Relaxed structures: I41/amd TiO2(112) on P63mc GaN(11-20)

1 cell of TiO2(112) on 1 of GaN(11-20), with [1-10] along [0001]; the film is strained by +1.0% and −3.2% in the plane and +1.7% along its normal. The learned potential PET-MAD placed the film on the substrate, for up to three pairs of terminations. DFT then relaxed up to 6 Å on each side of the interface, with the rest of the substrate held and the rest of the film rigid, and the same atoms of each slab alone.

The interface (24 Ga, 24 N, 32 O and 16 Ti atoms), relaxed in r2SCAN+rVV10:
96
Lattice="5.1828 0 0 0 5.512 0 0 0 50.4" pbc="T T F"
N 3.25 0.934 6.718
N 0.658 4.575 6.719
Ga 5.057 0.725 6.947
Ga 2.465 4.783 6.944
N 0.642 1.835 8.305
Ga 2.592 1.857 8.267
N 3.233 3.675 8.305
Ga 5.181 3.653 8.266
N 3.223 0.927 9.895
Ga 5.177 0.911 9.922
N 0.632 4.583 9.894
Ga 2.586 4.6 9.922
N 0.639 1.837 11.489
Ga 2.591 1.837 11.489
Ga 0 3.675 11.489
N 3.23 3.675 11.489
Ga 0 0.919 13.08
N 3.23 0.919 13.08
N 0.639 4.593 13.08
Ga 2.591 4.593 13.08
N 0.639 1.837 14.672
Ga 2.591 1.837 14.672
Ga 0 3.675 14.672
N 3.23 3.675 14.672
Ga 0 0.919 16.263
N 3.23 0.919 16.263
N 0.639 4.593 16.263
Ga 2.591 4.593 16.263
N 0.639 1.837 17.854
Ga 2.591 1.837 17.854
Ga 0 3.675 17.854
N 3.23 3.675 17.854
Ga 0.005 0.916 19.447
N 3.237 0.915 19.428
N 0.641 4.592 19.435
Ga 2.592 4.594 19.448
N 0.642 1.832 21.039
Ga 2.59 1.852 20.986
N 3.227 3.686 21.05
Ga 5.182 3.671 21.021
N 3.258 0.92 22.558
N 0.637 4.582 22.594
Ga 0.022 0.905 22.663
Ga 2.582 4.624 22.66
Ga 2.586 1.959 23.97
N 0.656 1.825 24.244
Ga 5.155 3.637 24.167
N 3.244 3.757 24.264
O 0.913 4.673 25.414
O 2.853 1.638 25.775
Ti 1.152 0.874 26.19
Ti 2.439 3.629 26.251
O 1.148 2.647 27.157
O 2.293 5.272 27.31
O 4.949 0.704 27.53
O 3.868 3.498 27.47
Ti 3.715 5.17 28.55
Ti 5.029 2.399 28.55
O 3.699 1.414 29.5
O 5.014 4.138 29.528
O 1.128 2.104 29.932
O 2.455 4.859 29.985
Ti 2.429 1.092 30.919
Ti 1.12 3.849 30.918
O 1.142 0.061 31.909
O 2.406 2.818 31.908
O 3.731 0.796 32.304
O 4.996 3.555 32.302
Ti 3.711 2.524 33.291
Ti 5.02 5.279 33.291
O 4.998 1.493 34.281
O 3.733 4.248 34.282
O 2.405 2.23 34.674
O 1.139 4.983 34.677
Ti 1.12 1.199 35.663
Ti 2.429 3.954 35.664
O 2.406 0.168 36.653
O 1.142 2.923 36.654
O 4.996 0.905 37.047
O 3.731 3.659 37.049
Ti 5.02 2.63 38.036
Ti 3.711 5.386 38.036
O 3.698 1.593 39.009
O 5.03 4.349 39.01
O 1.111 2.281 39.413
O 2.432 5.04 39.409
Ti 2.349 1.264 40.385
Ti 1.199 4.021 40.385
O 1.104 0.191 41.401
O 2.444 2.948 41.401
O 3.639 0.836 41.718
O 5.093 3.593 41.719
Ti 3.92 2.727 42.715
Ti 4.809 5.483 42.718
O 4.966 1.492 43.693
O 3.76 4.246 43.693

The strained slab of I41/amd TiO2(112) alone (32 O and 16 Ti atoms), relaxed in r2SCAN+rVV10:
48
Lattice="5.1828 0 0 0 5.512 0 0 0 32" pbc="T T F"
O 2.37 2.204 6.782
O 1.173 4.96 6.782
Ti 1.32 0.97 7.749
Ti 2.223 3.726 7.749
O 2.488 0.113 8.76
O 1.054 2.869 8.76
O 5.027 0.753 9.067
O 3.698 3.509 9.067
Ti 4.953 2.417 10.09
Ti 3.774 5.173 10.089
O 3.714 1.409 11.071
O 5.012 4.165 11.07
O 1.114 2.11 11.46
O 2.429 4.866 11.459
Ti 2.427 1.077 12.443
Ti 1.118 3.834 12.442
O 1.14 0.046 13.434
O 2.405 2.803 13.432
O 3.729 0.781 13.828
O 4.994 3.54 13.826
Ti 3.709 2.509 14.815
Ti 5.018 5.264 14.816
O 4.996 1.478 15.805
O 3.731 4.233 15.806
O 2.403 2.215 16.198
O 1.137 4.968 16.201
Ti 1.118 1.184 17.187
Ti 2.427 3.939 17.188
O 2.405 0.153 18.177
O 1.14 2.908 18.178
O 4.994 0.89 18.571
O 3.729 3.643 18.573
Ti 5.018 2.614 19.561
Ti 3.709 5.371 19.56
O 3.696 1.577 20.534
O 5.028 4.334 20.534
O 1.109 2.266 20.938
O 2.43 5.024 20.933
Ti 2.348 1.248 21.909
Ti 1.197 4.006 21.909
O 1.102 0.175 22.925
O 2.442 2.932 22.925
O 3.638 0.821 23.242
O 5.091 3.578 23.243
Ti 3.918 2.712 24.239
Ti 4.807 5.468 24.242
O 4.965 1.476 25.217
O 3.758 4.231 25.217
